Relaxed structures from a DFT study of interstitial Mg at the threading edge (a-type) dislocation in GaN (P63mc)

They can include metastable forms and reference structures, such as a clean host or a free molecule. Learned potentials proposed many of the starting structures, and made any amorphous part.

The defect in the dipole's cell (Ga340MgN340, charge +1, net moment 1 μB), relaxed in r2SCAN:
681
Lattice="27.1075 0 -0.0001 1.6682 27.6389 -0.0003 0 0 10.3674" pbc="T T T"
Ga 16.157 0.244 0.001
Ga 12.741 0.454 0.003
Ga 9.335 0.662 0.001
Ga 18.022 8.392 0
Ga 14.92 8.493 0.001
Ga 11.893 8.689 -0.001
Ga 19.603 11.146 0.002
Ga 16.544 11.228 0.003
Ga 22.677 11.18 0
Ga 13.544 11.427 -0.001
Ga 18.079 13.945 0.007
Ga 21.13 13.905 0.004
Ga 15.091 14.164 0.003
Ga 12.129 14.429 0
Ga 19.588 16.606 0.013
Ga 22.622 16.708 0.004
Ga 16.629 16.889 0.009
Ga 13.667 17.159 0.006
Ga 10.647 17.334 0.002
Ga 21.058 19.166 0.043
Ga 18.236 19.599 0.013
Ga 15.298 19.891 0.016
Ga 12.25 20.066 0.007
Ga 9.15 20.157 0.002
Ga 17.369 22.521 0.001
Ga 14.072 22.745 0
Ga 10.838 22.873 0.001
Ga 19.523 25.086 0.001
Ga 16.009 25.32 0.01
Ga 12.614 25.527 0.004
Ga 9.29 25.63 0.001
N 18.021 8.401 1.948
N 21.154 8.387 1.946
N 14.919 8.508 1.947
N 24.29 8.462 1.944
N 27.393 8.62 1.94
N 11.891 8.711 1.94
N 3.298 8.84 1.926
N 9.059 9.113 1.895
N 6.113 9.213 1.879
N 16.557 11.25 1.943
N 19.606 11.165 1.942
N 22.67 11.201 1.94
N 13.559 11.45 1.94
N 25.709 11.352 1.938
N 1.599 11.57 1.932
N 4.538 11.845 1.915
N 10.633 11.754 1.925
N 7.601 11.92 1.915
N 21.125 13.941 1.936
N 18.098 13.977 1.939
N 24.133 14.083 1.935
N 15.113 14.185 1.942
N 27.118 14.311 1.935
N 2.995 14.537 1.929
N 12.155 14.455 1.938
N 6.049 14.649 1.928
N 9.128 14.623 1.931
N 19.607 16.674 1.931
N 22.581 16.794 1.931
N 16.641 16.892 1.943
N 25.543 17.052 1.937
N 13.686 17.182 1.947
N 1.44 17.256 1.935
N 4.496 17.383 1.935
N 7.583 17.415 1.938
N 10.659 17.351 1.941
N 18.177 19.543 1.933
N 21.033 19.459 1.894
N 23.908 19.786 1.941
N 26.926 19.97 1.934
N 2.902 20.101 1.939
N 12.241 20.078 1.949
N 6.023 20.169 1.942
N 9.147 20.163 1.946
N 17.198 22.542 1.949
N 21.909 22.486 1.896
N 25.051 22.614 1.938
N 28.267 22.758 1.945
N 4.388 22.867 1.948
N 19.529 0.147 1.964
N 16.168 0.196 1.973
N 22.935 0.272 1.959
N 12.745 0.42 1.969
N 26.321 0.417 1.956
N 2.597 0.576 1.959
N 9.338 0.64 1.97
N 5.977 0.699 1.967
N 17.87 2.889 1.961
N 21.186 2.892 1.959
N 14.537 2.986 1.965
N 24.541 3 1.956
N 0.806 3.142 1.956
N 11.131 3.2 1.968
N 4.216 3.318 1.963
N 7.672 3.445 1.979
N 19.543 5.614 1.955
N 22.805 5.649 1.953
N 16.285 5.661 1.958
N 12.989 5.796 1.963
N 26.098 5.762 1.952
N 2.32 5.926 1.956
N 9.588 6.069 1.973
N 5.742 6.197 1.966
N 15.279 19.907 1.958
N 14.018 22.75 1.955
N 7.61 22.908 1.952
N 10.822 22.869 1.955
N 19.516 24.995 1.991
N 23.02 25.187 1.964
N 16.001 25.29 1.977
N 26.417 25.341 1.951
N 2.658 25.489 1.953
N 12.61 25.507 1.967
N 5.984 25.601 1.958
N 9.288 25.612 1.962
Ga 20.645 21.259 2.264
Ga 19.525 2.007 2.588
Ga 16.189 2.059 2.592
Ga 22.89 2.109 2.587
Ga 26.261 2.248 2.588
Ga 12.792 2.265 2.595
Ga 2.547 2.413 2.591
Ga 9.363 2.496 2.598
Ga 5.962 2.557 2.595
Ga 17.903 4.734 2.59
Ga 21.18 4.737 2.588
Ga 14.608 4.831 2.592
Ga 24.48 4.833 2.587
Ga 0.698 4.971 2.587
Ga 11.236 5.036 2.598
Ga 4.097 5.154 2.591
Ga 7.707 5.303 2.634
Ga 16.432 7.499 2.594
Ga 19.581 7.453 2.592
Ga 22.745 7.487 2.59
Ga 13.323 7.623 2.595
Ga 25.899 7.593 2.589
Ga 1.891 7.74 2.588
Ga 10.294 7.837 2.596
Ga 4.881 7.944 2.586
Ga 18.055 10.231 2.595
Ga 21.148 10.216 2.593
Ga 14.994 10.343 2.595
Ga 24.236 10.293 2.591
Ga 27.283 10.454 2.588
Ga 11.991 10.551 2.59
Ga 3.168 10.669 2.582
Ga 9.074 10.913 2.588
Ga 6.084 10.988 2.582
Ga 19.601 12.98 2.596
Ga 22.669 13.018 2.593
Ga 16.545 13.071 2.596
Ga 25.697 13.181 2.588
Ga 13.55 13.284 2.592
Ga 1.576 13.405 2.584
Ga 4.55 13.647 2.585
Ga 10.595 13.568 2.591
Ga 7.582 13.715 2.587
Ga 21.127 15.736 2.6
Ga 18.059 15.776 2.6
Ga 24.148 15.899 2.588
Ga 15.075 16.008 2.598
Ga 27.115 16.147 2.585
Ga 12.12 16.281 2.595
Ga 3.004 16.357 2.586
Ga 9.103 16.438 2.591
Ga 6.047 16.463 2.588
Ga 19.562 18.438 2.606
Ga 22.593 18.589 2.599
Ga 16.613 18.696 2.612
Ga 25.495 18.889 2.586
Ga 13.697 19.016 2.602
Ga 1.402 19.086 2.585
Ga 4.48 19.208 2.587
Ga 7.582 19.24 2.59
Ga 10.667 19.177 2.595
Ga 23.556 21.605 2.57
Ga 15.503 21.736 2.609
Ga 26.712 21.793 2.574
Ga 2.805 21.929 2.583
Ga 12.377 21.907 2.595
Ga 6.008 21.999 2.586
Ga 9.201 21.993 2.59
Ga 17.65 24.337 2.606
Ga 21.369 24.252 2.583
Ga 24.782 24.435 2.571
Ga 14.238 24.576 2.596
Ga 28.134 24.584 2.581
Ga 4.346 24.7 2.585
Ga 7.634 24.744 2.589
Ga 10.917 24.703 2.592
Ga 19.513 26.905 2.59
Ga 22.937 27.026 2.579
Ga 16.073 27.133 2.595
Ga 26.335 27.17 2.585
Ga 2.609 27.321 2.587
Ga 12.662 27.35 2.594
Ga 5.975 27.444 2.589
Ga 9.309 27.458 2.592
Ga 7.556 8.414 2.714
Ga 18.323 21.273 2.743
N 22.888 2.135 4.547
N 26.257 2.277 4.547
N 17.906 4.749 4.549
N 21.181 4.754 4.546
N 24.475 4.854 4.543
N 0.688 4.993 4.544
N 16.439 7.498 4.539
N 19.583 7.456 4.539
N 22.742 7.491 4.536
N 13.338 7.614 4.535
N 25.887 7.593 4.531
N 1.865 7.729 4.524
N 10.32 7.814 4.525
N 4.838 7.916 4.512
N 7.543 8.125 4.513
N 18.052 10.225 4.536
N 21.148 10.213 4.534
N 14.987 10.328 4.535
N 24.238 10.286 4.531
N 27.285 10.438 4.527
N 11.979 10.531 4.53
N 3.171 10.652 4.519
N 9.055 10.866 4.508
N 6.093 10.951 4.496
N 19.596 12.975 4.533
N 22.674 13.011 4.529
N 16.533 13.059 4.533
N 25.707 13.165 4.526
N 13.533 13.265 4.533
N 1.588 13.386 4.524
N 10.576 13.542 4.523
N 4.561 13.626 4.515
N 7.578 13.694 4.515
N 21.127 15.729 4.527
N 18.051 15.771 4.529
N 24.156 15.884 4.521
N 15.069 15.996 4.536
N 27.12 16.13 4.527
N 3.012 16.341 4.525
N 12.109 16.261 4.534
N 6.05 16.449 4.525
N 9.097 16.423 4.528
N 19.595 18.441 4.509
N 22.553 18.579 4.509
N 16.658 18.7 4.542
N 25.466 18.875 4.526
N 13.715 19 4.544
N 1.393 19.073 4.53
N 4.479 19.2 4.532
N 7.583 19.233 4.535
N 10.673 19.166 4.539
N 23.422 21.581 4.543
N 26.672 21.785 4.536
N 2.792 21.931 4.54
N 6.008 22.002 4.542
N 9.21 21.994 4.546
N 24.764 24.439 4.543
N 28.125 24.598 4.545
N 4.345 24.715 4.547
N 22.929 27.052 4.546
N 26.329 27.195 4.547
N 2.607 27.347 4.549
N 19.527 2.028 4.554
N 16.187 2.081 4.558
N 12.791 2.294 4.56
N 2.545 2.442 4.553
N 9.362 2.517 4.567
N 5.963 2.577 4.564
N 14.612 4.849 4.552
N 11.238 5.062 4.56
N 4.089 5.179 4.554
N 7.694 5.315 4.59
N 18.621 21.304 4.583
N 15.592 21.728 4.57
N 12.405 21.903 4.553
N 21.326 24.226 4.561
N 17.664 24.348 4.577
N 14.25 24.583 4.563
N 10.924 24.714 4.555
N 7.637 24.757 4.55
N 19.511 26.924 4.564
N 16.073 27.158 4.563
N 12.663 27.371 4.561
N 5.977 27.465 4.554
N 9.311 27.477 4.558
Ga 16.162 0.233 5.185
Ga 19.529 0.181 5.184
Ga 22.938 0.308 5.182
Ga 12.74 0.455 5.187
Ga 26.321 0.451 5.181
Ga 2.598 0.607 5.181
Ga 5.974 0.72 5.183
Ga 9.335 0.663 5.185
Ga 17.871 2.912 5.181
Ga 21.19 2.918 5.179
Ga 14.534 3.014 5.182
Ga 24.542 3.028 5.178
Ga 0.804 3.173 5.177
Ga 11.127 3.232 5.183
Ga 4.215 3.353 5.177
Ga 7.669 3.456 5.182
Ga 19.546 5.624 5.179
Ga 16.29 5.67 5.179
Ga 22.806 5.661 5.176
Ga 12.993 5.806 5.176
Ga 26.094 5.774 5.173
Ga 2.313 5.938 5.166
Ga 9.583 6.087 5.17
Ga 5.751 6.236 5.162
Ga 18.022 8.393 5.183
Ga 21.155 8.381 5.181
Ga 14.921 8.493 5.184
Ga 24.29 8.454 5.179
Ga 27.388 8.604 5.177
Ga 11.893 8.688 5.183
Ga 3.286 8.817 5.173
Ga 9.018 9.055 5.164
Ga 6.131 9.16 5.153
Ga 19.603 11.148 5.187
Ga 16.545 11.23 5.187
Ga 22.677 11.183 5.184
Ga 25.72 11.33 5.179
Ga 13.543 11.425 5.184
Ga 1.608 11.547 5.175
Ga 10.606 11.722 5.176
Ga 4.553 11.817 5.171
Ga 7.595 11.894 5.172
Ga 21.129 13.913 5.19
Ga 18.082 13.952 5.192
Ga 24.153 14.053 5.183
Ga 15.09 14.161 5.188
Ga 27.137 14.287 5.177
Ga 12.129 14.428 5.183
Ga 3.012 14.514 5.177
Ga 6.052 14.632 5.177
Ga 9.114 14.604 5.18
Ga 19.593 16.631 5.199
Ga 22.608 16.737 5.193
Ga 16.623 16.879 5.198
Ga 25.563 17.032 5.182
Ga 1.454 17.237 5.18
Ga 13.666 17.158 5.19
Ga 10.646 17.334 5.186
Ga 4.502 17.37 5.18
Ga 7.58 17.404 5.182
Ga 18.219 19.57 5.215
Ga 23.898 19.767 5.193
Ga 15.293 19.889 5.198
Ga 26.918 19.955 5.184
Ga 2.899 20.095 5.181
Ga 12.246 20.065 5.192
Ga 6.023 20.166 5.182
Ga 9.147 20.157 5.186
Ga 17.319 22.534 5.222
Ga 25.022 22.62 5.192
Ga 14.052 22.749 5.194
Ga 28.252 22.767 5.18
Ga 4.384 22.877 5.18
Ga 7.612 22.916 5.183
Ga 10.831 22.874 5.188
Ga 19.487 25.054 5.198
Ga 23.04 25.239 5.19
Ga 15.998 25.322 5.194
Ga 26.416 25.369 5.182
Ga 2.658 25.514 5.18
Ga 12.61 25.529 5.188
Ga 5.985 25.621 5.181
Ga 9.288 25.63 5.184
Ga 21.038 19.222 5.377
Ga 21.934 22.579 5.371
N 22.937 0.278 7.142
N 26.32 0.415 7.14
N 2.597 0.575 7.143
N 17.869 2.891 7.145
N 21.187 2.894 7.142
N 14.536 2.987 7.148
N 24.542 3.002 7.139
N 0.806 3.141 7.14
N 4.217 3.318 7.147
N 19.543 5.615 7.138
N 22.806 5.65 7.137
N 16.285 5.662 7.142
N 12.988 5.797 7.147
N 26.099 5.763 7.136
N 2.321 5.926 7.139
N 18.021 8.402 7.132
N 21.154 8.387 7.13
N 14.919 8.508 7.131
N 24.29 8.462 7.128
N 27.394 8.619 7.123
N 11.891 8.712 7.124
N 3.299 8.839 7.11
N 9.06 9.113 7.079
N 6.114 9.213 7.063
N 19.606 11.165 7.126
N 22.671 11.2 7.123
N 16.556 11.25 7.126
N 25.711 11.349 7.121
N 13.559 11.451 7.125
N 1.6 11.57 7.115
N 4.539 11.845 7.099
N 10.633 11.754 7.109
N 7.602 11.921 7.099
N 21.125 13.938 7.121
N 18.096 13.977 7.123
N 24.137 14.078 7.118
N 15.114 14.19 7.127
N 27.12 14.31 7.118
N 2.996 14.537 7.113
N 12.155 14.456 7.121
N 6.05 14.649 7.112
N 9.129 14.624 7.115
N 19.603 16.67 7.115
N 22.594 16.781 7.116
N 16.648 16.906 7.131
N 25.549 17.05 7.12
N 13.689 17.184 7.131
N 1.443 17.256 7.119
N 4.498 17.383 7.119
N 7.585 17.416 7.121
N 10.661 17.351 7.125
N 18.217 19.57 7.133
N 23.916 19.775 7.109
N 15.297 19.905 7.138
N 26.926 19.967 7.121
N 2.902 20.1 7.123
N 12.251 20.077 7.133
N 6.025 20.169 7.126
N 9.151 20.162 7.13
N 25.017 22.595 7.131
N 14.06 22.739 7.148
N 28.257 22.753 7.129
N 4.387 22.866 7.133
N 7.614 22.907 7.136
N 10.836 22.865 7.141
N 23.029 25.207 7.14
N 26.411 25.335 7.139
N 2.657 25.486 7.138
N 5.984 25.6 7.142
N 9.291 25.61 7.146
N 16.166 0.201 7.153
N 19.529 0.152 7.152
N 12.747 0.417 7.153
N 9.339 0.638 7.154
N 5.977 0.698 7.151
N 11.131 3.199 7.152
N 7.673 3.444 7.162
N 9.589 6.069 7.157
N 5.742 6.197 7.15
N 21.032 19.503 7.165
N 17.324 22.513 7.177
N 21.807 22.474 7.205
N 19.495 25.018 7.16
N 16.011 25.278 7.16
N 12.616 25.501 7.151
Ga 19.526 2.011 7.773
Ga 16.187 2.062 7.776
Ga 22.892 2.112 7.773
Ga 26.261 2.247 7.772
Ga 12.793 2.263 7.779
Ga 2.547 2.412 7.775
Ga 9.364 2.494 7.782
Ga 5.962 2.556 7.779
Ga 17.902 4.736 7.774
Ga 21.181 4.738 7.772
Ga 14.607 4.832 7.775
Ga 24.481 4.834 7.771
Ga 0.698 4.971 7.77
Ga 11.236 5.035 7.781
Ga 4.097 5.154 7.775
Ga 7.707 5.303 7.818
Ga 16.431 7.5 7.778
Ga 19.581 7.454 7.776
Ga 22.745 7.487 7.774
Ga 13.322 7.624 7.779
Ga 25.899 7.593 7.772
Ga 1.891 7.739 7.771
Ga 10.294 7.838 7.78
Ga 4.881 7.944 7.77
Ga 18.055 10.232 7.778
Ga 21.148 10.216 7.776
Ga 14.994 10.343 7.778
Ga 24.236 10.293 7.774
Ga 27.284 10.452 7.771
Ga 11.991 10.552 7.774
Ga 3.168 10.669 7.766
Ga 9.074 10.913 7.771
Ga 6.084 10.988 7.765
Ga 19.6 12.981 7.778
Ga 22.67 13.018 7.775
Ga 16.545 13.072 7.779
Ga 25.699 13.178 7.77
Ga 13.552 13.288 7.776
Ga 1.578 13.404 7.767
Ga 4.551 13.647 7.769
Ga 10.596 13.569 7.774
Ga 7.583 13.716 7.771
Ga 21.129 15.74 7.774
Ga 18.063 15.78 7.781
Ga 24.151 15.897 7.768
Ga 15.082 16.017 7.782
Ga 27.118 16.146 7.768
Ga 12.123 16.283 7.778
Ga 3.006 16.357 7.77
Ga 9.105 16.439 7.775
Ga 6.049 16.463 7.772
Ga 19.617 18.459 7.776
Ga 22.56 18.609 7.757
Ga 16.646 18.716 7.796
Ga 25.487 18.888 7.77
Ga 13.713 19.019 7.784
Ga 1.401 19.086 7.769
Ga 4.481 19.209 7.771
Ga 7.584 19.241 7.774
Ga 10.674 19.179 7.778
Ga 23.455 21.569 7.767
Ga 15.57 21.723 7.792
Ga 26.688 21.79 7.765
Ga 2.799 21.929 7.766
Ga 12.4 21.904 7.779
Ga 6.009 21.999 7.77
Ga 9.208 21.993 7.774
Ga 17.673 24.342 7.801
Ga 21.335 24.265 7.78
Ga 24.764 24.42 7.764
Ga 14.248 24.57 7.782
Ga 28.13 24.58 7.767
Ga 4.345 24.699 7.769
Ga 7.635 24.743 7.773
Ga 10.921 24.701 7.776
Ga 19.509 26.917 7.778
Ga 22.94 27.031 7.776
Ga 16.076 27.128 7.779
Ga 26.332 27.166 7.77
Ga 2.608 27.319 7.771
Ga 12.665 27.346 7.778
Ga 5.976 27.443 7.773
Ga 9.31 27.457 7.776
Ga 7.556 8.414 7.897
Ga 18.543 21.254 7.915
N 19.527 2.037 9.737
N 16.181 2.092 9.741
N 22.891 2.138 9.732
N 12.79 2.294 9.743
N 26.257 2.275 9.731
N 2.545 2.442 9.737
N 5.963 2.577 9.748
N 17.905 4.752 9.732
N 21.182 4.756 9.729
N 14.61 4.852 9.736
N 24.476 4.854 9.727
N 0.688 4.992 9.728
N 11.237 5.062 9.744
N 4.09 5.179 9.737
N 16.438 7.499 9.723
N 19.583 7.457 9.723
N 22.742 7.491 9.72
N 13.337 7.616 9.719
N 25.887 7.592 9.715
N 1.865 7.728 9.708
N 10.32 7.814 9.709
N 4.839 7.915 9.695
N 7.544 8.125 9.697
N 18.051 10.225 9.72
N 21.148 10.211 9.718
N 14.986 10.328 9.718
N 24.239 10.284 9.715
N 27.287 10.436 9.711
N 11.98 10.532 9.714
N 3.172 10.651 9.703
N 9.055 10.866 9.691
N 6.094 10.951 9.68
N 19.595 12.972 9.716
N 22.676 13.006 9.713
N 16.53 13.056 9.717
N 25.713 13.158 9.71
N 13.535 13.268 9.716
N 1.592 13.383 9.708
N 10.577 13.543 9.707
N 4.563 13.626 9.699
N 7.579 13.694 9.698
N 21.129 15.721 9.71
N 18.044 15.761 9.713
N 24.17 15.868 9.706
N 15.073 16.003 9.72
N 27.13 16.121 9.71
N 3.016 16.339 9.709
N 12.111 16.262 9.717
N 6.052 16.449 9.708
N 9.099 16.423 9.712
N 19.565 18.405 9.696
N 22.609 18.536 9.689
N 16.673 18.719 9.726
N 25.493 18.852 9.713
N 13.722 19.002 9.728
N 1.403 19.071 9.714
N 4.483 19.2 9.716
N 7.586 19.233 9.718
N 10.677 19.167 9.722
N 23.499 21.507 9.704
N 15.629 21.721 9.746
N 26.684 21.787 9.724
N 2.796 21.932 9.724
N 12.418 21.903 9.735
N 6.011 22.002 9.725
N 9.215 21.994 9.729
N 21.275 24.385 9.716
N 24.741 24.434 9.734
N 14.257 24.582 9.748
N 28.122 24.6 9.729
N 4.345 24.716 9.731
N 10.927 24.713 9.739
N 7.639 24.757 9.734
N 22.936 27.064 9.74
N 16.072 27.159 9.746
N 26.327 27.192 9.731
N 2.607 27.347 9.733
N 12.664 27.369 9.744
N 5.977 27.465 9.738
N 9.311 27.476 9.741
N 9.362 2.517 9.751
N 7.694 5.314 9.773
N 18.813 21.341 9.775
N 17.68 24.357 9.768
N 19.49 26.964 9.751
Mg 21.743 22.475 10.148
Ga 2.314 5.937 10.35
Ga 5.751 6.236 10.345
Ga 9.019 9.055 10.348
Ga 6.131 9.16 10.336
Ga 24.987 22.594 10.339
Ga 19.529 0.187 10.359
Ga 22.935 0.306 10.364
Ga 26.319 0.448 10.363
Ga 2.597 0.607 10.364
Ga 5.975 0.72 10.366
Ga 17.87 2.914 10.363
Ga 21.191 2.919 10.362
Ga 14.532 3.019 10.366
Ga 24.542 3.028 10.361
Ga 0.804 3.172 10.361
Ga 11.127 3.232 10.366
Ga 4.215 3.353 10.361
Ga 7.669 3.456 10.365
Ga 19.547 5.624 10.362
Ga 16.289 5.671 10.363
Ga 22.807 5.662 10.36
Ga 12.992 5.808 10.359
Ga 26.094 5.774 10.356
Ga 9.583 6.088 10.354
Ga 21.155 8.38 10.365
Ga 24.291 8.452 10.362
Ga 27.389 8.602 10.361
Ga 3.287 8.816 10.357
Ga 25.723 11.326 10.363
Ga 1.61 11.545 10.358
Ga 10.606 11.722 10.36
Ga 4.554 11.816 10.354
Ga 7.595 11.894 10.356
Ga 24.158 14.042 10.366
Ga 27.141 14.282 10.36
Ga 3.013 14.514 10.36
Ga 6.053 14.632 10.36
Ga 9.114 14.604 10.363
Ga 25.574 17.021 10.363
Ga 1.458 17.236 10.362
Ga 4.505 17.37 10.363
Ga 7.581 17.404 10.365
Ga 23.933 19.763 10.36
Ga 26.928 19.957 10.359
Ga 2.904 20.096 10.363
Ga 6.025 20.166 10.365
Ga 28.252 22.767 10.358
Ga 4.387 22.877 10.363
Ga 7.615 22.916 10.366
Ga 22.978 25.221 10.357
Ga 26.399 25.36 10.358
Ga 2.655 25.514 10.362
Ga 5.985 25.621 10.364
